Relaxed structures: Pmc21 AlGaN2(010) [wurtzite (10-10)] on Ia-3 Sc2O3(100)

6 cells of AlGaN2(010) on 1 of Sc2O3(100), with [100] along [001]; the film is strained by +4.4% and −3.3% in the plane and −0.5% along its normal. The learned potential PET-MAD placed the film on the substrate, for up to three pairs of terminations. DFT then relaxed up to 6 Å on each side of the interface, with the rest of the substrate held and the rest of the film rigid, and the same atoms of each slab alone.

The strained slab of Pmc21 AlGaN2(010) [wurtzite (10-10)] alone (48 Al, 48 Ga and 96 N atoms), relaxed in r2SCAN+rVV10:
192
Lattice="9.8413 0 0 0 9.8413 0 0 0 33.6" pbc="T T F"
N 0.065 0.799 7.014
N 3.346 0.799 7.014
N 6.626 0.799 7.014
N 0.065 5.719 7.014
N 3.346 5.719 7.014
N 6.626 5.719 7.014
Ga 0.065 3.914 7.181
Ga 3.345 3.914 7.181
Ga 6.626 3.914 7.181
Ga 0.065 8.835 7.181
Ga 3.345 8.835 7.181
Ga 6.626 8.835 7.181
Al 1.705 1.301 7.723
Al 4.986 1.301 7.723
Al 8.266 1.301 7.723
Al 1.705 6.222 7.723
Al 4.986 6.222 7.723
Al 8.266 6.222 7.723
N 1.705 3.175 7.818
N 4.986 3.175 7.818
N 8.266 3.175 7.818
N 1.705 8.096 7.818
N 4.986 8.096 7.818
N 8.266 8.096 7.818
N 1.706 0.74 9.589
N 4.986 0.74 9.589
N 8.267 0.74 9.589
Al 1.705 3.791 9.645
Al 4.986 3.791 9.644
Al 8.266 3.791 9.644
N 1.706 5.661 9.589
N 4.986 5.661 9.589
N 8.267 5.661 9.589
Al 1.705 8.712 9.645
Al 4.986 8.712 9.644
Al 8.266 8.712 9.644
N 0.065 3.26 10.434
N 3.345 3.26 10.434
N 6.626 3.26 10.434
N 0.065 8.181 10.434
N 3.345 8.181 10.434
N 6.626 8.181 10.434
Ga 0.066 1.309 10.467
Ga 3.346 1.309 10.467
Ga 6.626 1.309 10.467
Ga 0.066 6.229 10.467
Ga 3.346 6.229 10.467
Ga 6.626 6.229 10.467
Ga 0.064 3.783 12.314
Ga 3.345 3.783 12.314
Ga 6.625 3.783 12.314
Ga 0.064 8.703 12.314
Ga 3.345 8.703 12.314
Ga 6.625 8.703 12.314
N 0.068 0.807 12.361
N 3.348 0.807 12.361
N 6.629 0.807 12.361
N 0.068 5.728 12.361
N 3.348 5.728 12.361
N 6.629 5.728 12.361
Al 1.707 1.327 13.193
Al 4.987 1.327 13.193
Al 8.268 1.327 13.193
N 1.7 3.204 13.214
N 4.98 3.204 13.214
N 8.261 3.204 13.214
Al 1.707 6.248 13.193
Al 4.987 6.248 13.193
Al 8.268 6.248 13.193
N 1.7 8.125 13.214
N 4.98 8.125 13.214
N 8.261 8.125 13.214
N 1.701 0.743 14.982
N 4.981 0.743 14.982
N 8.261 0.743 14.982
Al 1.707 3.786 15.004
Al 4.987 3.786 15.004
Al 8.268 3.786 15.004
N 1.701 5.663 14.982
N 4.981 5.663 14.982
N 8.261 5.663 14.982
Al 1.707 8.707 15.004
Al 4.987 8.707 15.004
Al 8.268 8.707 15.004
N 0.068 3.267 15.836
N 3.348 3.267 15.836
N 6.629 3.267 15.836
N 0.068 8.188 15.836
N 3.348 8.188 15.836
N 6.629 8.188 15.836
Ga 0.065 1.322 15.884
Ga 3.346 1.322 15.884
Ga 6.626 1.322 15.884
Ga 0.065 6.242 15.884
Ga 3.346 6.242 15.884
Ga 6.626 6.242 15.884
Ga 0.064 3.783 17.719
Ga 3.345 3.783 17.719
Ga 6.625 3.783 17.719
Ga 0.064 8.703 17.719
Ga 3.345 8.703 17.719
Ga 6.625 8.703 17.719
N 0.068 0.807 17.766
N 3.348 0.807 17.766
N 6.629 0.807 17.766
N 0.068 5.728 17.766
N 3.348 5.728 17.766
N 6.629 5.728 17.766
Al 1.707 1.327 18.598
Al 4.987 1.327 18.598
Al 8.268 1.327 18.598
N 1.7 3.204 18.619
N 4.98 3.204 18.619
N 8.261 3.204 18.619
Al 1.707 6.248 18.598
Al 4.987 6.248 18.598
Al 8.268 6.248 18.598
N 1.7 8.125 18.619
N 4.98 8.125 18.619
N 8.261 8.125 18.619
N 1.701 0.743 20.387
N 4.981 0.743 20.387
N 8.261 0.743 20.387
Al 1.707 3.786 20.409
Al 4.987 3.786 20.409
Al 8.268 3.786 20.409
N 1.701 5.663 20.387
N 4.981 5.663 20.387
N 8.261 5.663 20.387
Al 1.707 8.707 20.409
Al 4.987 8.707 20.409
Al 8.268 8.707 20.409
N 0.068 3.267 21.241
N 3.348 3.267 21.241
N 6.629 3.267 21.241
N 0.068 8.188 21.241
N 3.348 8.188 21.241
N 6.629 8.188 21.241
Ga 0.065 1.322 21.289
Ga 3.346 1.322 21.289
Ga 6.626 1.322 21.289
Ga 0.065 6.242 21.289
Ga 3.346 6.242 21.289
Ga 6.626 6.242 21.289
Ga 0.066 3.767 23.131
Ga 3.346 3.767 23.131
Ga 6.627 3.767 23.131
Ga 0.066 8.687 23.131
Ga 3.346 8.687 23.131
Ga 6.627 8.687 23.131
N 0.064 0.799 23.169
N 3.344 0.799 23.169
N 6.625 0.799 23.169
N 0.064 5.72 23.169
N 3.344 5.72 23.169
N 6.625 5.72 23.169
Al 1.705 1.334 23.951
Al 4.985 1.334 23.951
Al 8.266 1.334 23.951
N 1.706 3.205 24.015
N 4.987 3.205 24.015
N 8.267 3.205 24.015
Al 1.705 6.255 23.951
Al 4.985 6.255 23.951
Al 8.266 6.255 23.951
N 1.706 8.126 24.015
N 4.987 8.126 24.015
N 8.267 8.126 24.015
N 1.705 0.726 25.783
N 4.985 0.726 25.783
N 8.266 0.726 25.783
N 1.705 5.646 25.783
N 4.985 5.646 25.783
N 8.266 5.646 25.783
Al 1.705 3.774 25.872
Al 4.985 3.774 25.872
Al 8.265 3.774 25.872
Al 1.705 8.695 25.872
Al 4.985 8.695 25.872
Al 8.265 8.695 25.872
Ga 0.064 1.468 26.409
Ga 3.345 1.468 26.409
Ga 6.625 1.468 26.409
Ga 0.064 6.389 26.409
Ga 3.345 6.389 26.409
Ga 6.625 6.389 26.409
N 0.064 3.274 26.591
N 3.344 3.274 26.591
N 6.625 3.274 26.591
N 0.064 8.194 26.591
N 3.344 8.194 26.591
N 6.625 8.194 26.591

The interface (48 Al, 48 Ga, 96 N, 96 O and 64 Sc atoms), relaxed in r2SCAN+rVV10:
352
Lattice="9.8413 0 0 0 9.8413 0 0 0 56" pbc="T T F"
O 6.272 3.726 6.72
O 8.486 6.121 6.719
Sc 7.379 4.925 7.836
Sc 5.436 2.523 7.879
Sc 9.33 7.316 7.883
Sc 2.461 0.001 8.288
O 3.631 1.706 8.568
O 1.294 8.139 8.566
O 6.395 1.089 8.869
O 8.736 3.509 8.874
O 6.023 6.335 8.873
O 8.369 8.752 8.87
O 1.22 0.989 9.374
O 6.046 3.674 9.391
O 8.712 6.167 9.39
O 3.703 8.853 9.376
Sc 7.507 2.391 10.042
Sc 7.256 7.45 10.043
Sc 5.036 0.363 10.146
Sc 9.727 9.479 10.148
Sc 2.496 2.328 10.241
Sc 2.428 7.515 10.242
Sc 9.573 4.614 10.262
Sc 5.191 5.227 10.263
O 8.817 1.152 11.125
O 3.816 3.744 11.067
O 1.106 6.099 11.066
O 5.946 8.691 11.126
O 3.425 1.072 11.448
O 1.144 3.413 11.376
O 3.778 6.429 11.377
O 1.496 8.77 11.448
O 8.262 3.804 11.528
O 6.502 6.04 11.528
O 6.117 1.499 11.576
O 8.647 8.345 11.576
Sc 2.46 4.919 12.194
Sc 7.38 0 12.279
Sc 9.483 2.446 12.61
Sc 4.604 2.463 12.605
Sc 0.318 7.379 12.605
Sc 5.28 7.397 12.61
Sc 2.46 0 12.979
Sc 7.38 4.921 13.011
O 1.17 1.522 13.67
O 6.091 3.399 13.67
O 8.671 6.442 13.67
O 3.75 8.32 13.67
O 8.32 1.066 13.774
O 3.399 3.855 13.774
O 1.522 5.987 13.774
O 6.442 8.775 13.774
O 3.855 1.17 14.125
O 8.775 3.75 14.125
O 5.987 6.091 14.125
O 1.066 8.671 14.125
Sc 0 0.351 15.064
Sc 2.46 2.46 15.064
Sc 7.381 2.46 15.064
Sc 4.921 4.57 15.064
Sc 0 5.272 15.064
Sc 2.46 7.381 15.064
Sc 7.381 7.381 15.064
Sc 4.921 9.49 15.064
O 5.987 1.17 16.003
O 1.066 3.75 16.003
O 3.855 6.091 16.003
O 8.775 8.671 16.003
O 1.522 1.066 16.354
O 6.442 3.855 16.354
O 8.32 5.987 16.354
O 3.399 8.775 16.354
O 8.671 1.522 16.458
O 3.75 3.399 16.458
O 1.17 6.442 16.458
O 6.091 8.32 16.458
Sc 7.381 0 17.173
Sc 2.46 4.921 17.173
Sc 0.351 2.46 17.524
Sc 5.272 2.46 17.524
Sc 4.57 7.381 17.524
Sc 9.49 7.381 17.524
Sc 2.46 0 17.876
Sc 7.381 4.921 17.876
O 3.75 1.522 18.59
O 8.671 3.399 18.59
O 6.091 6.442 18.59
O 1.17 8.32 18.59
O 6.442 1.066 18.695
O 1.522 3.855 18.695
O 3.399 5.987 18.695
O 8.32 8.775 18.695
O 1.066 1.17 19.046
O 5.987 3.75 19.046
O 8.775 6.091 19.046
O 3.855 8.671 19.046
Sc 4.921 0.351 19.985
Sc 2.46 2.46 19.985
Sc 7.381 2.46 19.985
Sc 0 4.57 19.985
Sc 4.921 5.272 19.985
Sc 2.46 7.381 19.985
Sc 7.381 7.381 19.985
Sc 0 9.49 19.985
O 8.775 1.17 20.924
O 3.855 3.75 20.924
O 1.066 6.091 20.924
O 5.987 8.671 20.924
O 3.399 1.066 21.275
O 8.32 3.855 21.275
O 6.442 5.987 21.275
O 1.522 8.775 21.275
O 6.091 1.522 21.379
O 1.17 3.399 21.379
O 3.75 6.442 21.379
O 8.671 8.32 21.379
Sc 2.461 4.921 22.033
Sc 7.38 -0.001 22.075
Sc 4.56 2.431 22.446
Sc 0.36 7.41 22.45
Sc 9.521 2.458 22.45
Sc 5.24 7.382 22.455
Sc 2.461 9.837 22.785
Sc 7.384 4.922 22.851
O 1.185 1.495 23.498
O 3.348 3.805 23.497
O 1.569 6.034 23.504
O 3.733 8.341 23.505
O 8.343 1.064 23.603
O 6.419 8.777 23.605
O 6.078 3.404 23.656
O 8.691 6.439 23.666
O 3.901 1.121 23.936
O 1.019 8.714 23.941
O 8.739 3.74 23.978
O 6.033 6.102 23.979
Sc 4.689 4.599 24.749
Sc 7.423 2.309 24.823
Sc 0.239 5.238 24.756
Sc 7.343 7.536 24.827
Sc 0.088 0.389 24.975
Sc 2.55 2.348 24.974
Sc 2.362 7.485 24.996
Sc 4.829 9.452 24.977
O 1.148 3.673 25.632
O 3.768 6.164 25.597
O 6.171 0.981 25.718
O 8.597 8.861 25.727
O 3.812 3.429 26.058
O 1.116 6.372 26.096
O 1.454 1.142 26.282
O 3.471 8.691 26.285
O 8.647 1.696 26.415
O 6.126 8.155 26.424
Sc 2.484 4.894 26.794
Sc 7.382 0.007 26.855
Sc 0.473 2.541 27.319
Sc 4.471 7.299 27.319
O 4.106 5.36 27.908
O 0.978 4.396 28.062
N 0.79 2.182 29.558
Ga 0.851 5.388 29.602
N 4.152 7.38 29.626
N 4.097 2.296 29.693
N 7.396 2.294 29.652
Ga 4.104 5.407 29.713
N 0.854 7.261 29.719
N 7.388 7.262 29.676
Ga 0.84 0.367 29.894
Ga 4.1 0.498 29.891
Ga 7.396 5.436 29.889
Ga 7.399 0.516 30.028
Al 2.458 2.849 30.377
Al 5.728 2.847 30.388
Al 9.037 2.826 30.419
Al 2.484 7.728 30.436
Al 9.061 7.701 30.428
N 2.48 4.719 30.531
N 5.752 4.719 30.517
N 9.039 4.696 30.501
Al 5.761 7.757 30.469
N 2.482 9.604 30.56
N 5.753 9.629 30.559
N 9.027 9.58 30.566
N 2.449 2.259 32.25
N 9.043 2.249 32.262
N 5.757 2.271 32.266
Al 2.473 5.301 32.302
Al 5.745 5.295 32.331
Al 9.053 5.299 32.314
N 2.497 7.175 32.286
N 5.753 7.173 32.291
N 9.032 7.17 32.289
Al 2.472 0.393 32.356
Al 5.743 0.407 32.374
Al 9.046 0.378 32.377
N 0.836 4.782 33.14
N 4.111 4.779 33.142
N 7.401 4.784 33.131
N 0.839 9.688 33.144
N 4.111 9.704 33.143
N 7.391 9.7 33.137
Ga 0.838 2.843 33.168
Ga 4.101 2.84 33.151
Ga 7.395 2.842 33.162
Ga 0.845 7.73 33.158
Ga 4.115 7.746 33.174
Ga 7.399 7.739 33.169
Ga 0.834 0.381 35.012
Ga 4.115 0.381 35.012
Ga 7.395 0.381 35.012
Ga 0.834 5.302 35.012
Ga 4.115 5.302 35.012
Ga 7.395 5.302 35.012
N 0.838 2.327 35.059
N 4.118 2.327 35.059
N 7.399 2.327 35.059
N 0.838 7.247 35.059
N 4.118 7.247 35.059
N 7.399 7.247 35.059
Al 2.477 2.847 35.891
Al 5.757 2.847 35.891
Al 9.038 2.847 35.891
N 2.47 4.724 35.913
N 5.75 4.724 35.913
N 9.031 4.724 35.913
Al 2.477 7.768 35.891
Al 5.757 7.768 35.891
Al 9.038 7.768 35.891
N 2.47 9.644 35.913
N 5.75 9.644 35.913
N 9.031 9.644 35.913
Al 2.477 0.385 37.703
Al 5.757 0.385 37.703
Al 9.037 0.385 37.703
N 2.47 2.262 37.68
N 5.751 2.262 37.68
N 9.031 2.262 37.68
Al 2.477 5.305 37.703
Al 5.757 5.305 37.703
Al 9.037 5.305 37.703
N 2.47 7.183 37.68
N 5.751 7.183 37.68
N 9.031 7.183 37.68
N 0.838 4.786 38.535
N 4.118 4.786 38.535
N 7.399 4.786 38.535
N 0.838 9.707 38.535
N 4.118 9.707 38.535
N 7.399 9.707 38.535
Ga 0.835 2.841 38.583
Ga 4.115 2.841 38.583
Ga 7.396 2.841 38.583
Ga 0.835 7.762 38.583
Ga 4.115 7.762 38.583
Ga 7.396 7.762 38.583
Ga 0.834 0.381 40.417
Ga 4.115 0.381 40.417
Ga 7.395 0.381 40.417
Ga 0.834 5.302 40.417
Ga 4.115 5.302 40.417
Ga 7.395 5.302 40.417
N 0.838 2.327 40.464
N 4.118 2.327 40.464
N 7.399 2.327 40.464
N 0.838 7.247 40.464
N 4.118 7.247 40.464
N 7.399 7.247 40.464
Al 2.477 2.847 41.296
Al 5.757 2.847 41.296
Al 9.038 2.847 41.296
N 2.47 4.724 41.317
N 5.75 4.724 41.317
N 9.031 4.724 41.317
Al 2.477 7.768 41.296
Al 5.757 7.768 41.296
Al 9.038 7.768 41.296
N 2.47 9.644 41.317
N 5.75 9.644 41.317
N 9.031 9.644 41.317
Al 2.477 0.385 43.108
Al 5.757 0.385 43.108
Al 9.037 0.385 43.108
N 2.47 2.262 43.085
N 5.751 2.262 43.085
N 9.031 2.262 43.085
Al 2.477 5.305 43.108
Al 5.757 5.305 43.108
Al 9.037 5.305 43.108
N 2.47 7.183 43.085
N 5.751 7.183 43.085
N 9.031 7.183 43.085
N 0.838 4.786 43.94
N 4.118 4.786 43.94
N 7.399 4.786 43.94
N 0.838 9.707 43.94
N 4.118 9.707 43.94
N 7.399 9.707 43.94
Ga 0.835 2.841 43.987
Ga 4.115 2.841 43.987
Ga 7.396 2.841 43.987
Ga 0.835 7.762 43.987
Ga 4.115 7.762 43.987
Ga 7.396 7.762 43.987
Ga 0.836 0.365 45.829
Ga 4.116 0.365 45.829
Ga 7.397 0.365 45.829
Ga 0.836 5.286 45.829
Ga 4.116 5.286 45.829
Ga 7.397 5.286 45.829
N 0.834 2.319 45.867
N 4.114 2.319 45.867
N 7.395 2.319 45.867
N 0.834 7.239 45.867
N 4.114 7.239 45.867
N 7.395 7.239 45.867
Al 2.474 2.853 46.65
Al 5.755 2.853 46.65
Al 9.035 2.853 46.65
Al 2.474 7.774 46.65
Al 5.755 7.774 46.65
Al 9.035 7.774 46.65
N 2.476 4.725 46.714
N 5.757 4.725 46.714
N 9.037 4.725 46.714
N 2.476 9.645 46.714
N 5.757 9.645 46.714
N 9.037 9.645 46.714
N 2.475 2.245 48.481
N 5.755 2.245 48.481
N 9.036 2.245 48.481
N 2.475 7.166 48.481
N 5.755 7.166 48.481
N 9.036 7.166 48.481
Al 2.474 0.373 48.57
Al 5.755 0.373 48.57
Al 9.035 0.373 48.57
Al 2.474 5.294 48.57
Al 5.755 5.294 48.57
Al 9.035 5.294 48.57
Ga 0.834 2.988 49.107
Ga 4.115 2.988 49.107
Ga 7.395 2.988 49.107
Ga 0.834 7.909 49.107
Ga 4.115 7.909 49.107
Ga 7.395 7.909 49.107
N 0.834 4.793 49.29
N 4.114 4.793 49.29
N 7.394 4.793 49.29
N 0.834 9.714 49.29
N 4.114 9.714 49.29
N 7.394 9.714 49.29
